Relaxed structures: BeNb on amorphous ZrO2

The learned potential PET-MAD made the oxide and the electrode by melting and quenching. DFT then relaxed the atoms toward forces of 0.1 eV/Å.

A periodic stack of oxide and electrode (Be47Nb46O84Zr42), relaxed in r2SCAN:
219
Lattice="10.5 0 0 0 10.5 0 0 0 26.3267" pbc="T T T"
Zr 9.556 0.323 0.23
Zr 1.915 2.322 0.189
Zr 1.862 8.119 0.332
Zr 7.324 2.774 0.426
Zr 9.787 5.346 0.516
O 3.269 3.886 0.759
O 3.561 6.483 0.935
O 0.227 9.171 0.86
O 5.517 9.381 0.939
O 0.947 6.407 1.049
O 3.143 0.923 1.105
O 0.685 3.847 1.249
O 6.244 6.84 1.181
O 8.099 9.149 1.265
O 5.772 1.55 1.43
O 5.931 4.186 1.505
O 8.336 1.271 1.614
O 0.603 1.288 1.661
O 8.637 4.082 1.712
O 2.916 8.888 1.926
O 9.05 6.572 1.956
Zr 2.259 5.08 2.085
Zr 4.627 7.751 2.241
Zr 6.754 10.418 2.323
Zr 7.286 5.697 2.599
Zr 2.218 0.172 2.78
Zr 9.365 8.4 2.772
Zr 10.208 2.719 2.945
Zr 5.273 2.905 3.102
O 3.604 4.163 3.401
O 5.518 6.433 3.604
O 2.908 6.615 3.556
O 0.664 8.905 3.619
O 5.479 9.134 3.611
O 3.711 1.511 3.657
O 8.36 9.938 3.685
O 1.005 4.013 3.79
O 6.922 4.076 3.786
O 6.257 1.178 3.986
O 7.958 7.272 4.004
O 1.138 1.399 4.137
O 8.875 2.361 4.447
O 2.917 9.867 4.663
Zr 2.59 2.903 4.95
Zr 1.89 7.845 4.928
Zr 4.27 5.452 5.104
O 4.92 3.39 5.201
Zr 6.358 7.752 5.16
Zr 4.72 0.267 5.252
Zr 8.132 0.68 5.275
O 0.607 6.522 5.494
O 4.173 7.496 5.743
Zr 7.136 3.719 5.799
O 6.573 9.738 5.826
O 6.244 5.654 5.966
Zr 1.27 0.38 6.077
O 2.651 4.65 6.125
O 9.731 0.116 6.331
O 3.324 1.448 6.319
O 6.804 1.791 6.426
O 0.977 2.622 6.412
O 8.903 4.398 6.477
Zr 0.445 4.758 6.504
O 1.511 8.966 6.634
Be 6.574 9.446 7.377
Be 5.979 5.44 7.529
Nb 4.639 7.603 7.813
Be 9.293 10.469 7.844
Be 3.4 1.27 7.958
Nb 6.682 1.589 8.437
Nb 3.231 4.919 8.433
Nb 0.763 2.161 8.481
Nb 2.216 9.216 8.54
Nb 8.427 4.297 8.591
Nb 7.483 7.329 8.634
Be 1.256 6.7 8.832
Be 0.583 4.616 9.005
Be 10.027 8.443 8.995
Be 5.774 3.874 9.138
Nb 4.853 9.885 9.227
Be 9.014 1.877 9.339
Be 5.525 5.939 9.526
Be 10.455 10.418 9.663
Be 4.581 2.067 9.844
Be 9.813 6.174 9.801
Nb 7.764 9.811 9.798
Nb 3.411 7.013 10.198
Nb 2.295 3.084 10.333
Be 5.888 7.902 10.548
Nb 2.361 0.394 10.689
Be 1.363 5.566 10.741
Be 9.02 7.853 10.683
Be 0.23 1.554 10.906
Nb 1.107 8.219 11.03
Nb 6.913 2.694 11.073
Nb 9.885 3.793 11.093
Nb 7.458 5.736 11.081
Be 8.739 1.193 11.186
Nb 4.252 4.489 11.293
Be 5.495 0.447 11.437
Be 3.654 8.923 11.579
Be 5.167 6.562 12.128
Be 4.273 2.158 12.165
Be 7.802 8.227 12.204
Nb 10.015 9.946 12.202
Be 7.456 10.421 12.287
Be 1.632 4.364 12.427
Nb 9.938 6.388 12.5
Be 3.87 0.178 12.772
Be 8.324 4.227 12.94
Nb 1.577 1.731 13.065
Nb 2.468 6.702 13.117
Nb 5.576 8.773 13.143
Be 2.15 9.499 13.267
Nb 5.915 3.949 13.375
Nb 8.781 1.785 13.553
Be 0.471 8.334 13.704
Nb 6.04 1.054 14.014
Nb 7.287 6.337 14.001
Be 4.688 6.201 14.169
Nb 3.314 3.645 14.26
Nb 0.1 4.3 14.275
Nb 8.263 9.331 14.494
Be 3.864 8.107 14.849
Nb 0.374 0.075 15.058
Nb 3.433 0.359 15.204
Nb 9.581 7.032 15.445
Nb 7.728 3.781 15.461
Be 5.883 9.481 15.644
Be 5.298 4.823 15.659
Be 9.829 2.408 15.783
Be 5.28 2.585 15.908
Nb 2.873 5.846 15.946
Nb 1.554 8.211 15.915
Nb 1.873 2.565 16.31
Nb 6.153 7.027 16.348
Nb 7.897 0.789 16.386
Be 5.401 0.659 16.701
Nb 0.111 4.756 16.742
Be 4.135 3.867 17.145
Be 8.044 8.531 17.112
Nb 3.824 9.078 17.138
Be 9.933 9.479 17.052
Be 8.263 5.713 17.151
Be 1.689 10.492 17.326
Be 6.397 4.609 17.568
Be 8.594 3.54 17.78
Be 9.944 7.299 18.031
Nb 10.376 1.67 18.101
Nb 4.299 6.323 18.204
Nb 3.702 1.486 18.303
Nb 6.59 2.148 18.316
Be 2.431 4.134 18.344
Nb 6.044 9.553 18.423
Be 7.049 7.091 18.732
Be 4.827 3.85 19.092
Nb 8.44 10.093 19.073
Zr 10.451 4.912 19.487
O 10.166 6.974 19.56
O 1.988 4.657 19.791
O 3.367 7.384 19.787
O 7.285 1.074 20.033
O 0.152 2.621 20.033
O 4.83 5.156 20.031
O 7.094 6.861 20.285
Zr 3.075 9.319 20.342
O 3.442 0.971 20.436
O 5.255 9.553 20.442
O 1.127 9.476 20.529
Zr 2.104 2.579 20.63
O 8.796 4.423 20.629
Zr 6.801 4.823 20.619
Zr 8.734 2.349 20.785
O 8.645 9.085 21.142
Zr 5.48 1.146 21.183
Zr 3.356 5.857 21.323
Zr 10.477 8.072 21.281
O 6.783 2.878 21.61
O 3.446 3.718 21.591
Zr 6.496 8.338 21.593
O 1.581 6.839 21.774
O 4.732 7.366 22.206
O 6.735 10.373 22.368
O 0.736 4.052 22.543
O 9.301 1.373 22.623
O 1.81 1.667 22.649
O 3.13 9.435 22.621
O 6.567 5.239 22.702
O 9.718 6.646 22.758
O 4.841 2.035 22.926
O 0.114 9.391 23.145
Zr 8.585 10.01 23.139
O 3.058 5.457 23.329
O 8.472 3.726 23.432
Zr 3.132 3.238 23.546
Zr 1.016 5.818 23.523
O 7.428 7.988 23.474
Zr 6.389 3.268 23.659
Zr 1.771 10.47 23.717
Zr 8.197 5.887 23.87
Zr 10.191 2.848 23.951
Zr 3.933 8.007 24.019
O 4.677 4.012 24.661
O 5.352 9.437 24.716
O 2.005 7.254 24.787
O 1.533 3.515 24.891
O 10.034 5.078 24.853
O 3.232 1.569 24.971
O 5.322 6.902 25.117
O 0.587 0.963 25.219
O 8.322 9.947 25.164
O 6.29 1.775 25.257
O 2.877 9.494 25.358
O 7.029 4.451 25.478
O 8.345 6.817 25.704
O 9.094 2.356 25.756
Zr 6.909 8.282 25.791
Zr 4.686 0.481 25.916
Zr 5 5.191 26.241

A periodic stack of oxide and electrode (Be47Nb46O84Zr42), relaxed in r2SCAN:
219
Lattice="10.5 0 0 0 10.5 0 0 0 26.3077" pbc="T T T"
Zr 6.569 8.364 0.12
Zr 7.937 1.697 0.37
Zr 4.009 10.363 0.351
Zr 3.703 3.221 0.817
O 7.058 10.36 0.802
O 1.849 2.248 1.005
O 7.5 3.691 1.022
O 10.339 4.834 1.248
O 6.047 6.567 1.231
Zr 9.766 6.766 1.184
O 9.809 2.375 1.283
O 4.888 8.823 1.31
O 2.235 10.098 1.399
O 8.197 8.191 1.542
O 4.587 1.386 1.727
O 2.604 7.328 1.787
O 10.304 10.412 1.899
O 4.075 4.717 2.079
Zr 4.398 6.997 2.463
Zr 8.342 9.958 2.514
O 7.766 1.497 2.588
Zr 8.81 3.763 2.598
Zr 0.941 1.584 2.675
O 8.645 5.85 2.817
O 0.104 7.63 2.888
Zr 1.825 8.743 3.003
Zr 5.599 1.031 3.542
O 2.63 2.616 3.706
O 10.422 3.007 3.697
O 6.644 9.756 3.697
O 5.725 2.987 3.936
O 3.698 8.477 3.878
O 1.417 0.166 4.106
Zr 3.902 4.247 4.059
O 5.194 5.945 4.18
O 2.539 5.672 4.258
Zr 9.193 7.052 4.312
O 9.193 9.314 4.472
O 8.194 3.805 4.59
O 4.123 0.523 4.956
O 7.466 7.439 5.214
O 1.427 8.343 5.233
O 6.778 1.067 5.543
O 10.124 5.783 5.532
Zr 2.556 1.886 5.678
Zr 10.017 3.524 5.683
Zr 7.372 9.586 5.709
Zr 6.708 3.054 5.82
O 4.206 3.228 5.93
Zr 1.668 6.26 5.915
Zr 3.541 9.166 5.892
O 0.342 1.637 5.988
Zr 5.688 6.68 6.02
Zr 0.307 10.051 5.957
O 1.502 3.964 6.134
O 3.635 7.094 6.335
O 5.56 8.806 6.389
O 2.243 0.087 6.725
O 6.107 4.822 6.831
O 8.983 10.076 6.908
O 8.53 3.186 6.992
Be 1.846 4.205 7.643
Nb 4.327 3.89 7.858
Nb 9.155 7.975 8.218
Be 8.368 10.414 8.282
Nb 3.208 6.369 8.394
Be 8.326 3.508 8.459
Be 1.438 8.194 8.606
Nb 6.238 8.323 8.555
Nb 2.295 0.461 8.828
Nb 5.676 0.485 8.829
Nb 6.554 5.682 8.81
Be 0.791 5.722 8.97
Be 6.128 2.899 9.183
Be 3.888 9.036 9.169
Be 0.112 9.722 9.323
Be 9.112 5.577 9.52
Be 7.866 1.665 9.634
Nb 0.072 2.03 9.633
Be 3.973 2.256 9.737
Be 2.354 3.954 9.721
Be 4.582 7.066 10.262
Be 7.925 7.444 10.289
Be 3.962 0.353 10.615
Nb 10.498 7.42 10.582
Nb 8.424 9.905 10.645
Nb 7.712 3.865 10.777
Nb 4.682 4.485 10.806
Be 2.528 6.165 10.978
Be 0.508 0.042 11.168
Nb 2.447 8.972 11.183
Nb 5.764 9.15 11.158
Be 6.392 6.389 11.291
Nb 5.96 1.657 11.402
Nb 0.288 4.533 11.366
Nb 2.144 1.991 11.577
Be 8.487 5.941 11.7
Nb 9.373 1.801 11.943
Be 10.354 8.904 12.406
Be 3.93 0.384 12.774
Be 4.264 2.804 12.848
Nb 4.482 7.013 12.766
Be 7.358 0.171 12.852
Be 9.934 6.507 12.92
Nb 7.876 8.107 12.854
Be 8.978 4.225 13.028
Nb 2.517 4.599 13.196
Nb 1.736 7.326 13.224
Be 7.496 2.775 13.309
Nb 5.917 4.632 13.328
Be 9.319 10.214 13.534
Be 5.654 9.536 13.615
Nb 1.365 10.37 13.694
Be 3.554 8.967 13.907
Nb 0.288 2.439 14.141
Be 2.849 2.05 14.287
Be 0.075 5.046 14.286
Be 8.326 1.279 14.518
Nb 5.727 1.493 14.545
Nb 7.965 5.932 14.624
Be 6.168 7.595 14.659
Nb 10.096 8.153 14.837
Be 7.494 9.821 14.838
Be 3.541 0.186 14.916
Be 4.103 3.608 15.028
Nb 3.95 6.199 15.247
Be 1.444 6.338 15.376
Nb 8.794 3.469 15.634
Be 1.707 1.163 16.047
Nb 1.69 3.879 16.06
Nb 9.848 0.039 16.199
Nb 2.215 8.885 16.199
Nb 5.221 9.239 16.165
Nb 6.212 3.837 16.341
Be 10.033 5.926 16.456
Nb 8.112 8.025 16.582
Be 6.034 6.491 16.68
Nb 6.902 0.75 16.943
Nb 4.108 1.561 16.85
Be 7.966 5.47 17.09
Be 10.48 2.146 17.266
Nb 4.071 4.69 17.58
Be 4.247 7.34 17.599
Be 10.338 4.232 17.799
Nb 1.851 6.29 17.791
Nb 0.047 8.199 18.062
Nb 8.165 3.235 18.34
Be 3.93 9.582 18.297
Nb 1.497 0.146 18.418
Nb 2.072 2.636 18.503
Nb 6.503 8.294 18.603
Be 9.143 5.969 18.711
Be 5.115 2.64 19.045
Nb 6.421 5.474 19.135
Zr 8.775 0.06 19.183
O 4.626 4.084 19.652
O 3.183 9.713 19.697
O 2.161 6.488 19.809
O 9.857 6.858 19.777
O 0.118 9.618 19.828
O 8.503 1.937 20.017
O 7.768 8.99 20.085
O 5.588 1.759 20.346
O 1.66 3.61 20.297
Zr 3.819 7.672 20.341
Zr 10.267 3.027 20.743
Zr 4.097 0.55 21.091
Zr 6.966 3.151 21.052
Zr 8.126 7.205 21.087
O 7.06 5.379 21.264
Zr 0.798 6.501 21.297
O 4.478 6.119 21.435
Zr 3.447 4.115 21.453
O 3.026 2.09 21.726
O 10.06 4.839 21.735
O 2.071 8.134 21.76
Zr 0.6 9.797 21.836
O 0.013 1.287 21.99
O 4.559 9.155 22
O 9.973 8.018 22.103
O 2.064 5.305 22.335
O 8.535 2.928 22.441
O 5.396 3.754 22.352
O 6.632 7.877 22.408
O 7.859 0.199 22.648
O 2.408 10.4 22.606
O 4.974 0.988 23.067
Zr 5.893 6.1 23.06
O 8.497 6.457 23.233
Zr 6.285 9.719 23.334
Zr 9.03 4.567 23.613
Zr 3.033 8.546 23.64
Zr 9.181 1.216 23.737
O 3.309 3.587 23.702
Zr 2.683 1.557 23.812
O 3.946 6.714 23.897
O 10.395 9.828 23.853
Zr 5.493 2.787 24.188
O 6.945 4.485 24.173
O 1.445 7.37 24.19
Zr 2.33 5.475 24.349
Zr 9.492 7.926 24.301
O 0.344 4.857 24.529
O 7.797 8.884 24.721
O 6.99 1.623 24.835
O 0.958 1.742 24.783
O 6.156 6.825 25.005
O 5.093 9.401 25.033
O 9.152 3.021 25.065
O 2.507 9.966 25.148
O 3.99 1.701 25.457
O 9.313 0.528 25.736
O 8.638 6.27 25.847
O 5.145 3.966 25.885
O 2.357 4.411 26.101
Zr 0.617 10.208 26.144
Zr 0.443 3.443 26.157
Zr 6.75 5.251 26.186
O 10.469 8.303 26.183

A periodic stack of oxide and electrode (Be47Nb46O84Zr42), relaxed in r2SCAN:
219
Lattice="10.5 0 0 0 10.5 0 0 0 26.397" pbc="T T T"
O 8.961 4.467 0
Zr 8.371 9.424 0.043
O 4.747 10.226 0.046
Zr 1.872 5.583 0.115
Zr 3.747 8.527 0.104
Zr 7.98 2.598 0.272
O 0.787 0.813 0.431
Zr 2.188 2.304 0.722
O 6.101 1.755 0.775
O 4.737 6.62 0.782
O 8.646 0.756 0.956
O 6.655 4.414 1.019
O 2.274 7.38 1.167
O 6.763 9.109 1.281
O 8.084 6.728 1.389
Zr 4.992 3.568 1.725
O 2.543 4.266 1.692
O 0.268 5.883 1.718
O 9.539 9.044 1.842
O 3.598 1.281 1.874
Zr 5.478 0.187 2.078
O 8.792 2.934 2.241
Zr 8.959 5.035 2.185
Zr 10.187 0.65 2.292
O 4.154 8.96 2.281
O 1.201 2.086 2.64
Zr 0.641 7.755 2.606
Zr 4.118 6.954 2.861
Zr 7.716 8.273 2.931
O 1.263 9.787 2.966
O 5.687 2.295 3.106
O 6.176 6.978 3.091
O 4.595 4.789 3.366
O 6.975 10.23 3.446
Zr 2.67 0.717 3.674
Zr 1.759 4.235 3.693
O 2.083 6.614 3.686
O 9.481 7.312 3.813
O 10.291 4.232 3.868
O 7.646 4.71 3.997
O 9.57 1.007 4.207
O 3.062 2.739 4.223
O 4.509 0.313 4.544
Zr 8.7 2.906 4.481
Zr 5.024 3.042 4.867
O 4.393 7.087 4.886
Zr 6.396 6.183 5.011
O 7.274 8.261 5.025
O 6.971 1.931 5.37
Zr 6.659 10.422 5.42
O 1.748 0.622 5.515
O 2.102 4.876 5.65
Zr 2.517 6.975 5.819
O 0.72 8.132 5.89
Zr 9.221 7.785 5.995
O 5.466 4.692 6.057
O 9.699 2.653 6.243
O 8.678 9.883 6.338
Zr 10.393 0.695 6.384
O 7.963 6.209 6.41
O 4.326 2.207 6.548
O 3.083 8.797 6.649
Zr 3.379 0.367 6.846
Be 2.077 4.535 7.135
O 5.434 10.115 7.088
Be 3.942 2.808 7.893
Nb 4.862 5.53 7.854
Be 8.489 9.439 7.883
Nb 1.352 8.55 8.06
Nb 4.496 8.355 8.179
Nb 10.179 2.85 8.269
Be 0.531 6.029 8.291
Nb 7.249 6.678 8.278
Be 5.975 0.099 8.534
Be 2.042 1.874 8.482
Be 2.542 6.438 8.492
Be 9.541 7.598 8.991
Be 8.386 0.714 9.107
Nb 6.698 2.908 9.171
Be 2.824 10.033 9.434
Be 4.512 3.916 9.548
Be 9.803 9.637 9.505
Nb 1.914 4.081 9.567
Nb 9.22 4.722 9.673
Nb 4.16 1.553 10.103
Be 3.713 5.856 10.114
Nb 7.295 8.979 10.052
Nb 0.704 1.036 10.248
Be 5.293 7.293 10.165
Be 2.944 7.948 10.178
Be 8.814 2.237 10.271
Be 1.127 9.084 10.507
Nb 6.391 5.221 10.647
Be 8.431 6.801 10.589
Nb 0.842 6.467 10.753
Be 6.817 1.146 11.142
Nb 4.84 9.483 11.24
Be 3.739 4.123 11.345
Be 8.921 0.428 11.359
Be 7.791 3.444 11.542
Be 2.596 10.325 11.484
Be 5.7 2.994 11.609
Nb 10.438 3.249 11.716
Nb 9.613 8.515 11.864
Nb 2.556 2.202 12.344
Be 1.967 8.267 12.289
Nb 4.179 6.494 12.423
Nb 6.783 7.36 12.477
Nb 9.144 5.462 12.596
Nb 0.541 0.206 12.963
Nb 1.884 5.095 12.953
Be 4.613 4.059 13.141
Nb 4.917 1.019 13.17
Be 6.732 4.589 13.171
Nb 7.339 10.009 13.2
Be 3.01 9.777 13.479
Be 5.001 8.583 13.62
Nb 8.316 2.171 13.674
Be 0.462 7.364 13.839
Be 8.767 7.59 13.998
Be 0.836 2.745 14.112
Be 2.901 7.731 14.278
Be 9.518 9.413 14.528
Be 5.764 2.932 14.56
Be 2.458 1.008 14.672
Be 7.606 6.113 14.699
Nb 3.17 3.577 15.037
Nb 4.989 6.125 15.016
Be 7.232 4.159 15.246
Nb 9.708 4.625 15.153
Be 4.436 1.621 15.598
Nb 6.923 8.374 15.631
Nb 4.327 9.711 15.615
Nb 1.675 5.972 15.726
Nb 1.417 9.272 15.699
Nb 10.115 1.324 15.785
Nb 6.915 0.824 16.136
Be 1.048 3.436 16.266
Be 3.188 7.686 16.398
Nb 9.688 7.396 16.47
Be 9.06 9.744 16.483
Nb 5.165 3.66 17.077
Nb 2.321 1.415 17.162
Nb 7.329 5.695 17.156
Nb 7.924 2.98 17.397
Be 4.699 0.799 17.515
Nb 10.166 5.068 17.743
Nb 5.036 6.891 17.718
Be 3.134 9.35 17.849
Be 5.633 9.42 17.773
Be 8.713 0.6 17.98
Nb 2.597 4.344 17.962
Nb 1.465 7.395 18.295
Nb 7.907 8.614 18.285
Nb 0.489 9.858 18.351
Nb 0.217 2.58 18.461
Be 4.045 2.29 18.947
Zr 6.42 1.051 19.41
O 8.374 10.479 19.449
O 7.769 2.617 19.47
O 5.05 6.596 19.776
O 2.978 4.631 19.99
Zr 5.048 4.593 19.991
O 4.839 2.373 20.299
O 1.477 6.938 20.315
O 7.721 8.107 20.439
O 0.514 10.05 20.427
O 0.295 2.913 20.547
Zr 5.588 8.354 20.594
Zr 1.175 4.965 20.866
O 9.534 5.204 20.865
O 5.585 10.36 20.916
Zr 8.681 3.301 21.097
Zr 9.084 9.691 21.228
O 6.968 4.787 21.325
Zr 1.92 8.652 21.449
O 2.825 0.078 21.613
Zr 1.098 1.285 21.711
Zr 8.214 6.513 21.777
O 3.872 8.085 21.778
O 9.345 1.284 21.876
O 9.833 7.884 21.917
Zr 4.42 1.271 22.019
O 2.673 2.589 21.979
O 6.722 2.144 22.175
O 4.516 5.041 22.345
O 6.349 7.522 22.506
O 7.871 9.879 22.821
O 0.956 4.441 22.994
O 1.867 7.223 23.031
O 0.723 9.722 22.976
O 8.501 3.646 23.15
Zr 6.167 3.997 23.232
Zr 3.901 6.654 23.334
Zr 8.039 1.403 23.611
O 0.949 1.794 23.644
O 4.501 2.736 23.646
O 9.074 6.191 23.607
O 5.075 0.165 23.68
Zr 2.477 3.335 23.932
Zr 0.065 7.673 23.914
Zr 6.325 9.024 23.96
Zr 9.887 4.373 24.562
O 6.263 5.391 24.627
O 6.724 2.634 24.84
O 3.03 5.4 24.798
O 4.726 7.873 24.769
Zr 1.112 0.128 24.913
O 7.274 0.098 25.139
O 9.268 2.185 25.087
O 2.804 1.399 25.229
O 10.002 9.179 25.218
O 0.402 6.205 25.314
O 7.401 7.93 25.323
O 2.25 9.046 25.318
Zr 5 1.482 25.38
O 1.206 3.672 25.726
O 4.043 3.153 26.338
Zr 6.576 6.287 26.382

A periodic stack of oxide and electrode (Be47Nb46O84Zr42), relaxed in r2SCAN:
219
Lattice="10.5 0 0 0 10.5 0 0 0 26.3935" pbc="T T T"
O 4.468 2.5 0.005
Zr 6.743 5.735 0.316
O 2.404 0.688 0.409
Zr 9.705 4.172 0.447
Zr 3.647 7.323 0.391
Zr 8.454 9.279 0.356
O 8.326 2.505 0.644
O 0.895 2.915 0.604
O 4.64 9.203 0.596
O 1.876 8.457 0.974
O 10.334 0.151 1.137
Zr 6.271 2.216 1.211
O 7.061 8.067 1.305
O 9.611 8.051 1.437
O 0.562 5.235 1.526
O 5.095 6.37 1.529
O 6.119 4.172 1.691
O 7.646 0.003 1.814
O 3.048 3.988 1.766
O 8.224 5.571 1.832
Zr 1.868 10.13 2.09
O 4.963 1.026 2.153
Zr 0.788 7.089 2.189
Zr 5.765 9.523 2.394
Zr 9.243 1.375 2.454
O 9.651 3.389 2.623
O 2.88 6.747 2.592
Zr 1.35 3.558 2.832
Zr 4.375 5.023 2.893
O 7.322 2.18 3.115
Zr 8.144 7.42 3.09
O 1.024 1.431 3.171
O 3.672 9.624 3.171
Zr 7.69 4.246 3.365
O 10.069 6.906 3.726
O 1.249 8.813 3.686
O 6.16 8.109 3.752
O 3.431 3.03 4.128
O 5.762 4.145 4.162
O 6.084 0.136 4.347
Zr 4.168 1.138 4.348
O 9.242 1.011 4.427
O 1.137 4.644 4.392
O 7.73 5.949 4.399
Zr 3.247 7.791 4.452
O 4.067 5.921 4.749
O 8.488 8.675 4.75
Zr 7.355 1.624 5.22
O 2.597 0.585 5.347
Zr 0.684 1.176 5.338
O 8.119 3.528 5.33
Zr 10.384 8.22 5.349
O 4.45 8.807 5.711
O 1.819 7.224 5.829
Zr 6.561 8.931 5.786
Zr 4.537 4.073 5.879
O 5.217 2.005 5.994
O 0.333 2.866 6.329
O 0.188 10.042 6.321
Zr 0.887 4.903 6.439
O 9.862 6.502 6.36
O 7.606 0.143 6.525
Zr 7.944 5.359 6.474
O 6.886 7.149 6.689
O 2.831 4.395 6.889
O 6.095 4.558 7.052
Be 1.919 7.426 7.363
Be 9.767 3.049 7.452
Nb 3.876 9.243 7.668
Be 10.251 6.926 7.89
Be 7.753 0.483 8.026
Nb 4.699 1.095 8.143
Nb 0.171 10.21 8.426
Be 2.944 4.229 8.493
Be 3.595 7.006 8.712
Nb 6.218 7.177 8.654
Be 6.137 9.649 8.79
Nb 6.388 4.106 9.052
Be 0.751 3.335 9.225
Nb 9.004 4.873 9.151
Be 2.49 2.054 9.28
Be 2.599 0.026 9.411
Nb 1.477 8.31 9.58
Nb 9.034 2.159 9.71
Be 4.314 2.987 9.76
Nb 1.192 5.766 9.826
Nb 8.941 7.67 9.809
Be 8.564 10.184 9.89
Nb 6.427 1.286 10.305
Nb 4.363 8.934 10.357
Nb 4.12 5.58 10.562
Be 6.775 9.114 10.769
Nb 0.672 1.147 10.872
Be 3.826 1.225 10.876
Be 10.406 3.978 10.966
Nb 6.689 6.151 11.149
Be 10.272 9.371 11.113
Be 7.817 3.737 11.211
Nb 2.337 3.463 11.438
Be 9.365 5.712 11.67
Be 2.587 7.193 11.858
Be 0.391 7.524 11.95
Nb 5.225 3.417 12.073
Nb 2.431 9.809 12.117
Nb 8.614 0.352 12.304
Nb 8.306 8.042 12.341
Nb 5.6 0.336 12.722
Be 7.325 2.344 12.847
Nb 4.937 8.225 12.883
Nb 9.892 2.862 12.951
Nb 0.924 5.281 13.088
Be 3.57 1.796 13.226
Be 10.385 9.292 13.394
Nb 7.654 4.718 13.531
Nb 4.192 5.752 13.506
Nb 1.324 0.931 13.81
Be 6.628 6.844 13.916
Nb 2.029 7.906 14.315
Be 7.388 0.955 14.484
Nb 2.548 3.881 14.497
Be 9.474 0.717 14.616
Nb 9.729 7.06 14.586
Nb 7.821 9.104 14.667
Nb 5.569 2.561 14.814
Nb 3.871 10.059 14.85
Be 8.404 2.669 14.922
Be 9.508 4.489 15.168
Be 5.959 5.237 15.209
Be 3.06 1.863 15.466
Be 7.596 6.333 15.643
Be 0.716 5.411 15.779
Nb 0.461 2.408 15.875
Be 2.854 6.164 15.917
Nb 5.072 7.753 15.92
Nb 0.305 9.544 15.971
Be 6.181 0.063 16.055
Be 4.466 1.341 16.709
Nb 4.426 4.176 16.673
Be 2.348 0.328 16.767
Be 9.286 5.94 16.839
Be 2.706 8.616 16.767
Nb 7.547 3.944 16.858
Nb 8.558 0.963 16.965
Nb 7.907 8.359 17.053
Be 6.147 6.041 17.236
Be 1.99 4.763 17.279
Nb 0.726 7.173 17.68
Be 6.065 2.021 17.837
Nb 10.168 3.882 17.944
Nb 4.627 9.817 17.901
Be 0.483 0.929 17.985
Nb 2.632 2.417 18.056
Nb 3.667 6.555 18.24
Be 9.817 9.561 18.351
Be 7.864 6.108 18.509
Be 6.054 7.711 18.63
Be 7.293 10.491 18.894
Be 7.925 2.573 18.975
Nb 1.874 9.594 19.012
O 0.009 8.464 19.295
Zr 5.78 4.569 19.386
O 3.787 9.825 19.822
Zr 1.924 4.703 19.949
O 1.944 6.983 19.931
O 10.473 4.113 20.009
O 7.356 5.875 19.973
O 5.243 7.67 19.96
O 2.854 2.882 20.071
O 3.998 5.42 20.114
O 7.354 0.244 20.457
Zr 9.691 0.916 20.488
O 8.398 2.542 20.542
Zr 2.797 1.021 20.807
Zr 8.696 4.665 20.811
Zr 5.667 9.591 20.848
Zr 3.659 7.156 21.174
Zr 0.302 7.983 21.345
O 4.906 0.956 21.459
O 6.299 4.004 21.529
O 9.714 6.321 21.546
O 1.871 9.624 21.495
Zr 6.654 1.965 21.634
O 9.656 9.683 21.57
O 0.731 1.779 21.685
O 1.913 4.567 22.249
O 4.467 8.658 22.402
O 7.012 8.946 22.453
O 1.974 7.335 22.555
O 9.166 4.132 22.801
O 4.53 6.166 22.833
O 8.188 1.125 22.955
Zr 0.611 3.3 23.092
O 7.156 6.104 23.39
Zr 8.683 9.617 23.422
O 9.924 7.954 23.478
Zr 2.491 9.287 23.486
O 6.175 2.486 23.566
Zr 5.715 4.475 23.578
Zr 5.932 7.706 23.709
Zr 9.292 6.037 23.765
Zr 2.565 5.86 23.958
O 3.892 0.03 24.199
O 3.836 4.228 24.337
O 0.608 5.213 24.377
O 0.975 10.236 24.352
O 1.792 2.457 24.581
Zr 7.785 2.062 24.811
O 3.091 7.803 24.795
O 9.764 2.774 24.954
O 7.573 8.566 24.95
O 9.008 0.24 25.258
O 6.735 4.071 25.411
O 5.446 6.731 25.468
Zr 0.503 1.13 25.683
O 8.773 5.677 25.742
O 6.417 0.935 25.931
Zr 4.326 0.473 25.996
Zr 2.817 3.544 26.101
O 2.706 5.627 26.079
